Relaxed structures from a DFT study of the CsCl-type IrAl(110) / 7.9 Cl atoms per nm² / CsCl-type IrAl(110) junction

They can include metastable forms and reference structures, such as a clean host or a free molecule. Learned potentials proposed many of the starting structures, and made any amorphous part.

The stack (Al53Cl5Ir53), relaxed in r2SCAN under constraints:
111
Lattice="7.3328 0 0 2.4443 8.6418 0 0 0 37" pbc="T T F"
Ir 3.666 0 6.5
Al 6.111 0.864 6.5
Ir 1.222 1.728 6.5
Al 3.666 2.593 6.5
Ir 6.111 3.457 6.5
Al 1.222 4.321 6.5
Ir 3.666 5.185 6.5
Al 6.111 6.049 6.5
Ir 8.555 6.913 6.5
Al 3.666 7.778 6.5
Ir 0 0 8.617
Al 2.444 0.864 8.617
Ir 4.889 1.728 8.617
Al 7.333 2.593 8.617
Ir 2.444 3.457 8.617
Al 4.889 4.321 8.617
Ir 7.333 5.185 8.617
Al 2.444 6.049 8.617
Ir 4.889 6.913 8.617
Al 7.333 7.778 8.617
Al 6.103 0.866 10.72
Ir 1.228 1.731 10.723
Al 3.665 2.587 10.735
Ir 6.104 3.449 10.725
Al 1.228 4.315 10.713
Ir 3.673 5.191 10.723
Al 6.11 6.053 10.725
Ir 8.555 6.915 10.717
Al 3.668 7.783 10.726
Ir 6.105 8.64 10.729
Ir 7.322 0.01 12.788
Ir 4.879 1.71 12.831
Ir 2.459 3.476 12.807
Ir 7.341 5.175 12.78
Ir 4.88 6.908 12.818
Al 2.437 0.87 12.912
Al 7.352 2.582 12.855
Al 4.899 4.306 12.877
Al 2.437 6.054 12.859
Al 7.309 7.79 12.877
Ir 1.195 1.779 14.896
Ir 6.088 3.421 14.909
Ir 3.659 5.181 14.876
Ir 8.586 6.905 14.887
Al 6.239 5.959 14.966
Al 3.564 7.866 15.004
Ir 6.085 8.593 14.95
Al 6.111 0.847 15.062
Al 3.653 2.57 15.053
Al 8.486 4.335 15.104
Ir 4.844 6.837 16.771
Ir 2.56 3.676 17.017
Al 4.967 4.296 16.979
Al 2.244 6.142 17.038
Cl 3.576 0.112 17.608
Cl 7.179 0.211 18.476
Cl 7.557 5.836 18.559
Cl 5.534 2.728 18.675
Cl 1.774 2.676 18.947
Al 4.159 7.763 18.912
Ir 3.706 5.389 18.96
Al 2.49 6.368 20.936
Al 2.554 1.15 21.012
Al 7.391 2.937 21.017
Ir 2.567 3.813 21.022
Al 5.002 4.665 20.972
Ir 7.398 5.508 21.049
Al 7.342 8.111 20.967
Ir 7.374 0.34 21.065
Ir 4.934 2.011 21.086
Ir 4.934 7.257 21.111
Al 6.178 1.188 23.11
Ir 1.295 2.052 23.149
Al 3.738 2.919 23.094
Al 8.635 4.641 23.076
Al 6.198 6.36 23.118
Al 3.71 8.103 23.112
Ir 3.738 0.323 23.183
Ir 6.193 3.797 23.168
Ir 3.728 5.487 23.162
Ir 8.623 7.232 23.158
Ir 7.402 0.319 25.245
Ir 4.959 2.051 25.24
Ir 2.507 3.77 25.244
Ir 7.405 5.504 25.249
Ir 4.955 7.23 25.238
Al 2.51 1.186 25.263
Al 7.403 2.911 25.258
Al 4.953 4.639 25.261
Al 2.51 6.364 25.255
Al 7.407 8.094 25.264
Ir 3.734 0.317 27.359
Al 6.178 1.181 27.359
Ir 1.29 2.045 27.359
Al 3.734 2.909 27.359
Ir 6.178 3.774 27.359
Al 8.622 4.638 27.359
Ir 3.734 5.502 27.359
Al 6.178 6.366 27.359
Ir 8.622 7.23 27.359
Al 3.734 8.094 27.359
Ir 7.4 0.317 29.475
Al 2.512 1.181 29.475
Ir 4.956 2.045 29.475
Al 7.4 2.909 29.475
Ir 2.512 3.774 29.475
Al 4.956 4.638 29.475
Ir 7.4 5.502 29.475
Al 2.512 6.366 29.475
Ir 4.956 7.23 29.475
Al 7.4 8.094 29.475

The stack (Al51Cl5Ir51), relaxed in r2SCAN under constraints:
107
Lattice="7.3328 0 0 2.4443 8.6418 0 0 0 37" pbc="T T F"
Ir 3.666 0 6.5
Al 6.111 0.864 6.5
Ir 1.222 1.728 6.5
Al 3.666 2.593 6.5
Ir 6.111 3.457 6.5
Al 1.222 4.321 6.5
Ir 3.666 5.185 6.5
Al 6.111 6.049 6.5
Ir 8.555 6.913 6.5
Al 3.666 7.778 6.5
Ir 0 0 8.617
Al 2.444 0.864 8.617
Ir 4.889 1.728 8.617
Al 7.333 2.593 8.617
Ir 2.444 3.457 8.617
Al 4.889 4.321 8.617
Ir 7.333 5.185 8.617
Al 2.444 6.049 8.617
Ir 4.889 6.913 8.617
Al 7.333 7.778 8.617
Al 6.105 0.865 10.716
Ir 1.226 1.733 10.72
Al 3.666 2.592 10.728
Ir 6.109 3.453 10.727
Al 1.227 4.325 10.717
Ir 3.667 5.187 10.726
Al 6.114 6.045 10.719
Ir 8.558 6.916 10.733
Al 3.665 7.777 10.716
Ir 6.103 8.63 10.729
Ir 0.007 0.012 12.798
Ir 4.878 1.701 12.824
Al 7.343 2.596 12.849
Ir 2.446 3.463 12.805
Ir 7.347 5.196 12.802
Ir 4.874 6.894 12.809
Al 2.449 0.865 12.869
Al 4.873 4.315 12.855
Al 2.436 6.048 12.898
Al 7.334 7.772 12.875
Ir 6.176 3.542 14.803
Ir 1.234 1.746 14.878
Ir 3.654 5.154 14.909
Ir 6.072 8.572 14.888
Al 6.132 0.862 14.995
Al 3.71 2.542 15.028
Al 6.146 6.035 14.989
Ir 8.572 6.994 14.985
Al 3.639 7.785 14.962
Al 8.473 4.453 15.179
Cl 5.578 2.309 16.848
Ir 2.424 3.381 16.944
Cl 1.156 1.518 17.381
Cl 6.205 8.386 17.439
Cl 3.712 5.254 17.528
Al 8.351 7.231 17.467
Cl 6.906 5.105 17.842
Al 6.491 1.518 19.809
Al 4.059 3.237 19.822
Ir 1.644 2.442 19.894
Al 1.62 5.016 19.918
Al 6.508 6.71 19.929
Ir 8.927 7.589 19.884
Al 4.016 8.436 19.872
Ir 4.051 0.67 19.958
Ir 6.44 4.065 20.013
Ir 4.086 5.882 20.008
Ir 0.394 0.681 22.037
Al 2.833 1.546 21.965
Al 7.743 3.26 21.978
Al 5.282 4.994 22.018
Al 2.83 6.734 21.99
Al 7.726 8.456 21.977
Ir 5.285 2.399 22.057
Ir 2.839 4.126 22.061
Ir 7.737 5.872 22.078
Ir 5.275 7.588 22.074
Ir 4.061 0.678 24.124
Al 6.505 1.539 24.146
Ir 1.614 2.402 24.132
Al 4.06 3.263 24.148
Ir 6.503 4.125 24.138
Ir 4.058 5.861 24.139
Ir 8.954 7.597 24.139
Al 4.058 8.462 24.148
Al 1.618 4.993 24.153
Al 6.505 6.727 24.155
Ir 0.394 0.676 26.248
Al 2.838 1.54 26.248
Ir 5.282 2.404 26.248
Al 7.727 3.268 26.248
Ir 2.838 4.132 26.248
Al 5.282 4.996 26.248
Ir 7.727 5.861 26.248
Al 2.838 6.725 26.248
Ir 5.282 7.589 26.248
Al 7.727 8.453 26.248
Ir 4.06 0.676 28.365
Al 6.504 1.54 28.365
Ir 1.616 2.404 28.365
Al 4.06 3.268 28.365
Ir 6.504 4.132 28.365
Al 1.616 4.996 28.365
Ir 4.06 5.861 28.365
Al 6.504 6.725 28.365
Ir 8.949 7.589 28.365
Al 4.06 8.453 28.365

The stack (Al51Cl5Ir51), relaxed in r2SCAN under constraints:
107
Lattice="7.3328 0 0 2.4443 8.6418 0 0 0 37" pbc="T T F"
Ir 3.666 0 6.5
Al 6.111 0.864 6.5
Ir 1.222 1.728 6.5
Al 3.666 2.593 6.5
Ir 6.111 3.457 6.5
Al 1.222 4.321 6.5
Ir 3.666 5.185 6.5
Al 6.111 6.049 6.5
Ir 8.555 6.913 6.5
Al 3.666 7.778 6.5
Ir 0 0 8.617
Al 2.444 0.864 8.617
Ir 4.889 1.728 8.617
Al 7.333 2.593 8.617
Ir 2.444 3.457 8.617
Al 4.889 4.321 8.617
Ir 7.333 5.185 8.617
Al 2.444 6.049 8.617
Ir 4.889 6.913 8.617
Al 7.333 7.778 8.617
Ir 3.667 0.005 10.725
Al 6.109 0.863 10.731
Ir 1.22 1.726 10.726
Al 3.671 2.59 10.726
Ir 6.109 3.447 10.723
Al 1.227 4.318 10.715
Ir 3.669 5.187 10.72
Al 6.107 6.054 10.721
Ir 8.553 6.916 10.719
Al 3.663 7.781 10.73
Ir 7.326 0.002 12.817
Ir 4.883 1.721 12.822
Ir 2.441 3.452 12.792
Al 4.897 4.314 12.847
Ir 7.334 5.176 12.784
Ir 4.896 6.927 12.805
Al 2.429 0.873 12.873
Al 7.322 2.594 12.874
Al 2.447 6.055 12.853
Al 7.334 7.779 12.877
Ir 3.715 5.194 14.811
Ir 3.675 0.092 14.864
Ir 1.161 1.787 14.915
Ir 6.121 3.434 14.895
Ir 8.559 6.918 14.862
Al 1.294 4.329 14.997
Al 6.163 6.058 14.995
Al 3.632 7.814 15.045
Al 6.099 0.86 15.134
Al 3.656 2.616 15.118
Ir 7.518 5.212 17.126
Cl 4.976 8.166 17.051
Al 7.673 2.753 17.166
Cl 5.208 5.089 17.48
Cl 6.105 0.346 17.709
Cl 2.34 5.899 17.659
Cl 3.642 2.499 17.806
Al 5.124 7.718 19.624
Al 0.24 0.797 19.7
Ir 7.553 3.374 19.692
Al 7.536 5.982 19.723
Al 5.134 2.539 19.771
Al 2.652 4.257 19.811
Ir 2.643 1.602 19.902
Ir 5.097 5.128 19.902
Ir 7.543 8.498 19.933
Ir 2.73 6.891 19.959
Al 3.905 0.817 21.911
Ir 6.363 1.702 21.941
Al 1.443 2.554 21.864
Al 6.364 4.266 21.877
Ir 8.769 5.115 21.941
Al 3.91 6.007 21.938
Al 8.795 7.734 21.933
Ir 3.912 3.414 21.965
Ir 6.346 6.865 21.973
Ir 3.906 8.606 21.969
Al 0.243 0.826 24.045
Ir 2.684 1.69 24.037
Al 5.133 2.548 24.048
Ir 7.572 3.414 24.042
Al 2.679 4.278 24.046
Ir 5.131 5.14 24.048
Al 7.569 6.005 24.047
Ir 2.683 6.872 24.045
Al 5.128 7.737 24.05
Ir 7.575 8.603 24.045
Al 3.908 0.825 26.153
Ir 6.352 1.689 26.153
Al 1.464 2.553 26.153
Ir 3.908 3.417 26.153
Al 6.352 4.282 26.153
Ir 1.464 5.146 26.153
Al 3.908 6.01 26.153
Ir 6.352 6.874 26.153
Al 8.796 7.738 26.153
Ir 3.908 8.602 26.153
Al 0.241 0.825 28.27
Ir 2.686 1.689 28.27
Al 5.13 2.553 28.27
Ir 7.574 3.417 28.27
Al 2.686 4.282 28.27
Ir 5.13 5.146 28.27
Al 7.574 6.01 28.27
Ir 2.686 6.874 28.27
Al 5.13 7.738 28.27
Ir 7.574 8.602 28.27

The stack (Al52Cl5Ir52), relaxed in r2SCAN under constraints:
109
Lattice="7.3328 0 0 2.4443 8.6418 0 0 0 37" pbc="T T F"
Ir 3.666 0 6.5
Al 6.111 0.864 6.5
Ir 1.222 1.728 6.5
Al 3.666 2.593 6.5
Ir 6.111 3.457 6.5
Al 1.222 4.321 6.5
Ir 3.666 5.185 6.5
Al 6.111 6.049 6.5
Ir 8.555 6.913 6.5
Al 3.666 7.778 6.5
Ir 0 0 8.617
Al 2.444 0.864 8.617
Ir 4.889 1.728 8.617
Al 7.333 2.593 8.617
Ir 2.444 3.457 8.617
Al 4.889 4.321 8.617
Ir 7.333 5.185 8.617
Al 2.444 6.049 8.617
Ir 4.889 6.913 8.617
Al 7.333 7.778 8.617
Ir 3.664 0.002 10.723
Al 6.11 0.869 10.715
Ir 1.231 1.739 10.723
Al 3.674 2.595 10.731
Ir 6.106 3.456 10.729
Al 1.229 4.322 10.714
Ir 3.671 5.19 10.732
Al 6.111 6.052 10.716
Ir 8.557 6.907 10.725
Al 3.666 7.783 10.722
Ir 7.332 0.011 12.775
Ir 4.885 1.72 12.824
Ir 2.464 3.488 12.812
Ir 7.341 5.185 12.783
Ir 4.894 6.915 12.814
Al 2.446 0.876 12.879
Al 7.339 2.584 12.863
Al 4.88 4.338 12.907
Al 2.479 6.049 12.911
Al 7.335 7.79 12.855
Ir 3.703 0.008 14.897
Ir 1.252 1.768 14.864
Ir 6.191 3.528 14.857
Ir 8.61 6.959 14.893
Al 3.751 2.599 15.026
Al 8.51 4.425 15.006
Ir 3.735 5.281 15.041
Al 6.18 6.062 14.98
Al 3.673 7.855 14.955
Al 6.161 0.858 15.129
Ir 2.425 3.495 16.817
Cl 5.828 2.332 17
Al 2.157 6.13 17.068
Cl 5.916 8.353 17.377
Cl 7.273 5.248 18.203
Cl 9.365 8.127 18.261
Al 5.309 6.45 18.365
Cl 1.539 2.165 18.509
Ir 3.588 4.802 18.58
Al 2.439 5.837 20.518
Al 2.446 0.56 20.605
Al 7.257 2.361 20.608
Al 4.918 4.046 20.581
Ir 2.443 3.236 20.655
Ir 7.324 4.96 20.722
Ir 4.887 6.663 20.74
Al 7.266 7.58 20.683
Ir 2.404 8.426 20.715
Ir 4.842 1.479 20.776
Al 3.623 2.334 22.737
Al 1.198 4.056 22.722
Al 3.6 7.518 22.744
Al 6.06 0.61 22.756
Ir 1.18 1.472 22.779
Ir 6.088 3.223 22.821
Ir 3.616 4.908 22.788
Al 6.076 5.779 22.765
Ir 8.514 6.647 22.808
Ir 6.048 8.369 22.847
Al 2.392 0.605 24.905
Ir 4.846 1.468 24.88
Al 7.293 2.329 24.896
Ir 2.395 3.186 24.884
Al 4.837 4.058 24.898
Ir 7.293 4.923 24.897
Al 2.399 5.777 24.893
Ir 4.832 6.639 24.891
Al 7.291 7.509 24.904
Ir 2.401 8.38 24.885
Al 6.062 0.596 27
Ir 1.174 1.46 27
Al 3.618 2.324 27
Ir 6.062 3.188 27
Al 1.174 4.052 27
Ir 3.618 4.917 27
Al 6.062 5.781 27
Ir 8.507 6.645 27
Al 3.618 7.509 27
Ir 6.062 8.373 27
Al 2.396 0.596 29.117
Ir 4.84 1.46 29.117
Al 7.285 2.324 29.117
Ir 2.396 3.188 29.117
Al 4.84 4.052 29.117
Ir 7.285 4.917 29.117
Al 2.396 5.781 29.117
Ir 4.84 6.645 29.117
Al 7.285 7.509 29.117
Ir 2.396 8.373 29.117

One of the parted halves (Al25Cl2Ir25), relaxed in r2SCAN with the first 20 atoms held:
52
Lattice="7.3328 0 0 2.4443 8.6418 0 0 0 37" pbc="T T F"
Al 1.983 0.205 25.985
Ir 4.427 1.069 25.985
Al 6.871 1.933 25.985
Ir 1.983 2.797 25.985
Al 4.427 3.661 25.985
Ir 6.871 4.526 25.985
Al 1.983 5.39 25.985
Ir 4.427 6.254 25.985
Al 6.871 7.118 25.985
Ir 9.315 7.982 25.985
Al 5.649 0.205 28.102
Ir 0.761 1.069 28.102
Al 3.205 1.933 28.102
Ir 5.649 2.797 28.102
Al 8.093 3.661 28.102
Ir 3.205 4.526 28.102
Al 5.649 5.39 28.102
Ir 8.093 6.254 28.102
Al 3.205 7.118 28.102
Ir 5.649 7.982 28.102
Cl 3.069 8.591 17.538
Cl 7.405 5.229 17.654
Al 3.236 7.129 19.409
Al 3.257 1.984 19.538
Al 8.135 3.69 19.515
Al 5.655 5.412 19.529
Al 5.651 0.269 19.587
Ir 0.869 1.164 19.705
Ir 8.174 6.373 19.741
Ir 5.643 2.812 19.759
Ir 3.249 4.552 19.759
Ir 5.669 7.985 19.793
Al 1.973 0.208 21.742
Al 6.878 1.933 21.721
Al 1.988 5.389 21.729
Ir 4.423 1.074 21.823
Ir 1.975 2.788 21.802
Al 4.433 3.666 21.751
Ir 6.879 4.532 21.774
Ir 4.428 6.267 21.812
Al 6.878 7.112 21.751
Ir 9.318 7.978 21.779
Al 5.658 0.202 23.872
Ir 0.757 1.067 23.879
Al 3.201 1.938 23.884
Ir 5.651 2.797 23.883
Al 8.089 3.665 23.871
Ir 3.202 4.525 23.874
Al 5.652 5.39 23.867
Ir 8.096 6.254 23.884
Al 3.206 7.123 23.875
Ir 5.653 7.986 23.885

One of the parted halves (Al25ClIr25), relaxed in r2SCAN with the first 20 atoms held:
51
Lattice="7.3328 0 0 2.4443 8.6418 0 0 0 37" pbc="T T F"
Ir 3.666 0 6.5
Al 6.111 0.864 6.5
Ir 1.222 1.728 6.5
Al 3.666 2.593 6.5
Ir 6.111 3.457 6.5
Al 1.222 4.321 6.5
Ir 3.666 5.185 6.5
Al 6.111 6.049 6.5
Ir 8.555 6.913 6.5
Al 3.666 7.778 6.5
Ir 0 0 8.617
Al 2.444 0.864 8.617
Ir 4.889 1.728 8.617
Al 7.333 2.593 8.617
Ir 2.444 3.457 8.617
Al 4.889 4.321 8.617
Ir 7.333 5.185 8.617
Al 2.444 6.049 8.617
Ir 4.889 6.913 8.617
Al 7.333 7.778 8.617
Al 6.109 0.866 10.727
Ir 1.222 1.726 10.718
Al 3.667 2.591 10.727
Ir 6.106 3.453 10.724
Al 8.554 4.321 10.723
Ir 3.669 5.188 10.719
Al 6.109 6.052 10.732
Ir 8.556 6.916 10.719
Al 3.671 7.776 10.733
Ir 6.109 8.639 10.719
Ir 0.001 0.001 12.788
Ir 4.877 1.713 12.802
Ir 2.438 3.453 12.783
Ir 7.337 5.191 12.785
Ir 4.899 6.927 12.829
Al 2.44 0.868 12.878
Al 7.324 2.597 12.866
Al 4.891 4.319 12.865
Al 2.451 6.045 12.859
Al 7.336 7.777 12.878
Ir 1.21 1.747 14.846
Ir 3.67 5.182 14.843
Ir 8.578 6.906 14.842
Ir 3.738 0.103 14.88
Ir 6.121 3.484 14.86
Al 6.141 0.899 15.082
Al 3.679 2.638 15.087
Al 1.232 4.326 15.087
Al 6.132 6.034 15.092
Al 3.652 7.794 15.075
Cl 5.408 7.61 16.953

One of the parted halves (Al25Cl4Ir25), relaxed in r2SCAN with the first 20 atoms held:
54
Lattice="7.3328 0 0 2.4443 8.6418 0 0 0 37" pbc="T T F"
Al 1.983 0.205 25.985
Ir 4.427 1.069 25.985
Al 6.871 1.933 25.985
Ir 1.983 2.797 25.985
Al 4.427 3.661 25.985
Ir 6.871 4.526 25.985
Al 1.983 5.39 25.985
Ir 4.427 6.254 25.985
Al 6.871 7.118 25.985
Ir 9.315 7.982 25.985
Al 5.649 0.205 28.102
Ir 0.761 1.069 28.102
Al 3.205 1.933 28.102
Ir 5.649 2.797 28.102
Al 8.093 3.661 28.102
Ir 3.205 4.526 28.102
Al 5.649 5.39 28.102
Ir 8.093 6.254 28.102
Al 3.205 7.118 28.102
Ir 5.649 7.982 28.102
Cl 5.214 1.921 17.496
Cl 8.52 7.133 17.494
Cl 1.484 2.129 17.678
Cl 4.918 6.914 17.681
Al 5.649 0.204 19.116
Al 3.191 1.94 19.524
Al 8.106 3.643 19.521
Al 5.636 5.408 19.525
Al 3.218 7.11 19.53
Ir 5.69 2.892 19.735
Ir 8.052 6.16 19.735
Ir 0.661 0.964 19.786
Ir 3.204 4.523 19.805
Ir 5.748 8.087 19.787
Al 6.85 1.935 21.742
Al 6.892 7.116 21.742
Al 1.982 0.205 21.752
Ir 4.427 1.067 21.792
Ir 1.969 2.787 21.783
Al 4.425 3.658 21.763
Ir 6.871 4.525 21.803
Al 1.985 5.393 21.763
Ir 4.44 6.264 21.782
Ir 9.315 7.984 21.792
Al 5.649 0.205 23.864
Ir 0.763 1.07 23.886
Al 3.212 1.932 23.858
Ir 5.653 2.798 23.884
Al 8.097 3.66 23.871
Ir 3.205 4.526 23.889
Al 5.645 5.391 23.872
Ir 8.089 6.253 23.884
Al 3.197 7.119 23.859
Ir 5.647 7.981 23.887

One of the parted halves (Al25Cl3Ir25), relaxed in r2SCAN with the first 20 atoms held:
53
Lattice="7.3328 0 0 2.4443 8.6418 0 0 0 37" pbc="T T F"
Al 1.983 0.205 25.985
Ir 4.427 1.069 25.985
Al 6.871 1.933 25.985
Ir 1.983 2.797 25.985
Al 4.427 3.661 25.985
Ir 6.871 4.526 25.985
Al 1.983 5.39 25.985
Ir 4.427 6.254 25.985
Al 6.871 7.118 25.985
Ir 9.315 7.982 25.985
Al 5.649 0.205 28.102
Ir 0.761 1.069 28.102
Al 3.205 1.933 28.102
Ir 5.649 2.797 28.102
Al 8.093 3.661 28.102
Ir 3.205 4.526 28.102
Al 5.649 5.39 28.102
Ir 8.093 6.254 28.102
Al 3.205 7.118 28.102
Ir 5.649 7.982 28.102
Cl 5.109 7.025 17.588
Cl 8.792 7.242 17.633
Cl 2.514 3.495 17.655
Al 5.656 5.396 19.44
Al 3.22 7.149 19.439
Al 5.684 0.24 19.483
Al 3.221 1.972 19.522
Al 8.088 3.645 19.509
Ir 5.724 8.103 19.737
Ir 0.753 1.072 19.79
Ir 5.671 2.795 19.772
Ir 3.282 4.617 19.772
Ir 8.035 6.169 19.765
Al 1.976 0.204 21.749
Al 1.986 5.385 21.748
Al 6.862 7.122 21.739
Ir 4.416 1.059 21.809
Al 6.872 1.932 21.763
Ir 1.994 2.806 21.79
Al 4.441 3.658 21.752
Ir 6.883 4.542 21.81
Ir 4.426 6.251 21.775
Ir 9.304 7.965 21.778
Al 5.653 0.202 23.868
Ir 0.761 1.064 23.886
Al 3.203 1.935 23.873
Ir 5.649 2.798 23.878
Al 8.095 3.66 23.87
Ir 3.206 4.53 23.889
Al 5.647 5.395 23.868
Ir 8.097 6.257 23.889
Al 3.206 7.118 23.861
Ir 5.646 7.978 23.882

One of the parted halves (Al25Cl3Ir25), relaxed in r2SCAN with the first 20 atoms held:
53
Lattice="7.3328 0 0 2.4443 8.6418 0 0 0 37" pbc="T T F"
Ir 3.666 0 6.5
Al 6.111 0.864 6.5
Ir 1.222 1.728 6.5
Al 3.666 2.593 6.5
Ir 6.111 3.457 6.5
Al 1.222 4.321 6.5
Ir 3.666 5.185 6.5
Al 6.111 6.049 6.5
Ir 8.555 6.913 6.5
Al 3.666 7.778 6.5
Ir 0 0 8.617
Al 2.444 0.864 8.617
Ir 4.889 1.728 8.617
Al 7.333 2.593 8.617
Ir 2.444 3.457 8.617
Al 4.889 4.321 8.617
Ir 7.333 5.185 8.617
Al 2.444 6.049 8.617
Ir 4.889 6.913 8.617
Al 7.333 7.778 8.617
Ir 3.668 0.003 10.723
Al 6.112 0.875 10.718
Ir 1.229 1.735 10.72
Al 3.672 2.598 10.735
Ir 6.112 3.461 10.726
Al 1.225 4.327 10.731
Ir 3.67 5.183 10.718
Al 6.112 6.056 10.726
Ir 8.557 6.918 10.727
Al 3.674 7.779 10.732
Ir 7.33 0.021 12.783
Ir 4.901 1.734 12.818
Al 7.341 2.604 12.849
Ir 2.459 3.478 12.826
Ir 7.327 5.191 12.803
Al 2.453 6.056 12.848
Ir 4.89 6.907 12.818
Al 2.465 0.859 12.859
Al 4.902 4.324 12.889
Al 7.324 7.783 12.851
Ir 1.247 1.724 14.804
Ir 8.595 6.966 14.807
Ir 3.793 0.1 14.878
Ir 6.246 3.563 14.886
Ir 3.746 5.313 14.864
Al 3.701 2.626 15.021
Al 1.281 4.393 15.036
Al 3.698 7.838 15.005
Al 6.164 0.917 15.17
Al 6.136 6.092 15.201
Cl 2.887 4.13 16.913
Cl 6.073 2.334 17.06
Cl 6.149 7.504 17.07

One of the parted halves (Al25Cl2Ir25), relaxed in r2SCAN with the first 20 atoms held:
52
Lattice="7.3328 0 0 2.4443 8.6418 0 0 0 37" pbc="T T F"
Al 1.983 0.205 25.985
Ir 4.427 1.069 25.985
Al 6.871 1.933 25.985
Ir 1.983 2.797 25.985
Al 4.427 3.661 25.985
Ir 6.871 4.526 25.985
Al 1.983 5.39 25.985
Ir 4.427 6.254 25.985
Al 6.871 7.118 25.985
Ir 9.315 7.982 25.985
Al 5.649 0.205 28.102
Ir 0.761 1.069 28.102
Al 3.205 1.933 28.102
Ir 5.649 2.797 28.102
Al 8.093 3.661 28.102
Ir 3.205 4.526 28.102
Al 5.649 5.39 28.102
Ir 8.093 6.254 28.102
Al 3.205 7.118 28.102
Ir 5.649 7.982 28.102
Cl 1.799 1.544 17.535
Cl 3.842 5.611 17.664
Al 3.211 1.889 19.409
Al 5.625 0.178 19.522
Al 3.168 7.06 19.524
Al 8.036 3.643 19.593
Al 5.649 5.366 19.552
Ir 0.724 0.929 19.699
Ir 5.635 2.792 19.746
Ir 3.117 4.411 19.746
Ir 8.063 6.241 19.77
Ir 5.666 7.954 19.79
Al 1.985 0.207 21.738
Al 6.877 1.926 21.716
Al 4.427 3.659 21.736
Al 1.978 5.389 21.743
Ir 4.426 1.078 21.804
Ir 1.989 2.794 21.78
Ir 6.862 4.518 21.825
Ir 4.417 6.244 21.786
Al 6.873 7.119 21.761
Ir 9.321 7.997 21.798
Al 5.647 0.208 23.872
Ir 0.763 1.071 23.876
Al 3.202 1.933 23.874
Ir 5.647 2.795 23.88
Al 8.097 3.652 23.873
Ir 3.203 4.524 23.883
Al 5.642 5.392 23.881
Ir 8.097 6.257 23.878
Al 3.205 7.118 23.874
Ir 5.647 7.983 23.885

One of the parted halves (Al25Cl4Ir25), relaxed in r2SCAN with the first 20 atoms held:
54
Lattice="7.3328 0 0 2.4443 8.6418 0 0 0 37" pbc="T T F"
Ir 3.666 0 6.5
Al 6.111 0.864 6.5
Ir 1.222 1.728 6.5
Al 3.666 2.593 6.5
Ir 6.111 3.457 6.5
Al 1.222 4.321 6.5
Ir 3.666 5.185 6.5
Al 6.111 6.049 6.5
Ir 8.555 6.913 6.5
Al 3.666 7.778 6.5
Ir 0 0 8.617
Al 2.444 0.864 8.617
Ir 4.889 1.728 8.617
Al 7.333 2.593 8.617
Ir 2.444 3.457 8.617
Al 4.889 4.321 8.617
Ir 7.333 5.185 8.617
Al 2.444 6.049 8.617
Ir 4.889 6.913 8.617
Al 7.333 7.778 8.617
Al 6.11 0.864 10.738
Ir 1.225 1.729 10.716
Al 3.674 2.592 10.744
Ir 6.115 3.458 10.719
Al 1.226 4.319 10.731
Ir 3.666 5.185 10.713
Al 6.107 6.05 10.731
Ir 8.551 6.912 10.719
Al 3.659 7.778 10.744
Ir 6.108 8.64 10.716
Ir 7.332 0.002 12.81
Ir 4.888 1.726 12.81
Ir 2.431 3.447 12.82
Al 4.887 4.318 12.839
Ir 7.333 5.185 12.799
Al 2.446 6.052 12.839
Ir 4.901 6.923 12.82
Al 2.444 0.864 12.851
Al 7.312 2.595 12.86
Al 7.354 7.775 12.86
Ir 3.766 0.105 14.816
Ir 1.122 1.623 14.816
Ir 3.666 5.184 14.796
Ir 6.152 3.551 14.866
Ir 8.513 6.819 14.867
Al 3.653 2.6 15.077
Al 1.235 4.302 15.082
Al 6.098 6.067 15.079
Al 3.68 7.769 15.074
Al 6.11 0.864 15.492
Cl 1.947 2.792 16.923
Cl 5.379 7.575 16.921
Cl 5.677 2.584 17.107
Cl 8.981 7.787 17.108

One of the parted halves (Al25ClIr25), relaxed in r2SCAN with the first 20 atoms held:
51
Lattice="7.3328 0 0 2.4443 8.6418 0 0 0 37" pbc="T T F"
Al 1.983 0.205 25.985
Ir 4.427 1.069 25.985
Al 6.871 1.933 25.985
Ir 1.983 2.797 25.985
Al 4.427 3.661 25.985
Ir 6.871 4.526 25.985
Al 1.983 5.39 25.985
Ir 4.427 6.254 25.985
Al 6.871 7.118 25.985
Ir 9.315 7.982 25.985
Al 5.649 0.205 28.102
Ir 0.761 1.069 28.102
Al 3.205 1.933 28.102
Ir 5.649 2.797 28.102
Al 8.093 3.661 28.102
Ir 3.205 4.526 28.102
Al 5.649 5.39 28.102
Ir 8.093 6.254 28.102
Al 3.205 7.118 28.102
Ir 5.649 7.982 28.102
Cl 3.955 5.518 17.647
Al 5.638 0.197 19.516
Al 3.192 1.884 19.516
Al 8.064 3.626 19.519
Al 5.663 5.373 19.515
Al 3.181 7.131 19.522
Ir 0.75 1.04 19.743
Ir 3.137 4.417 19.721
Ir 5.661 2.776 19.759
Ir 8.07 6.26 19.758
Ir 5.644 7.983 19.759
Al 1.98 0.205 21.739
Al 6.88 1.928 21.737
Al 4.431 3.657 21.725
Al 1.979 5.389 21.723
Al 6.864 7.12 21.742
Ir 4.432 1.072 21.82
Ir 1.993 2.812 21.8
Ir 6.87 4.524 21.812
Ir 4.417 6.238 21.774
Ir 9.31 7.976 21.818
Al 5.649 0.204 23.88
Ir 0.765 1.072 23.879
Al 3.204 1.934 23.875
Ir 5.649 2.799 23.885
Al 8.095 3.66 23.874
Ir 3.206 4.527 23.883
Al 5.644 5.391 23.87
Ir 8.092 6.251 23.883
Al 3.207 7.114 23.871
Ir 5.646 7.979 23.883
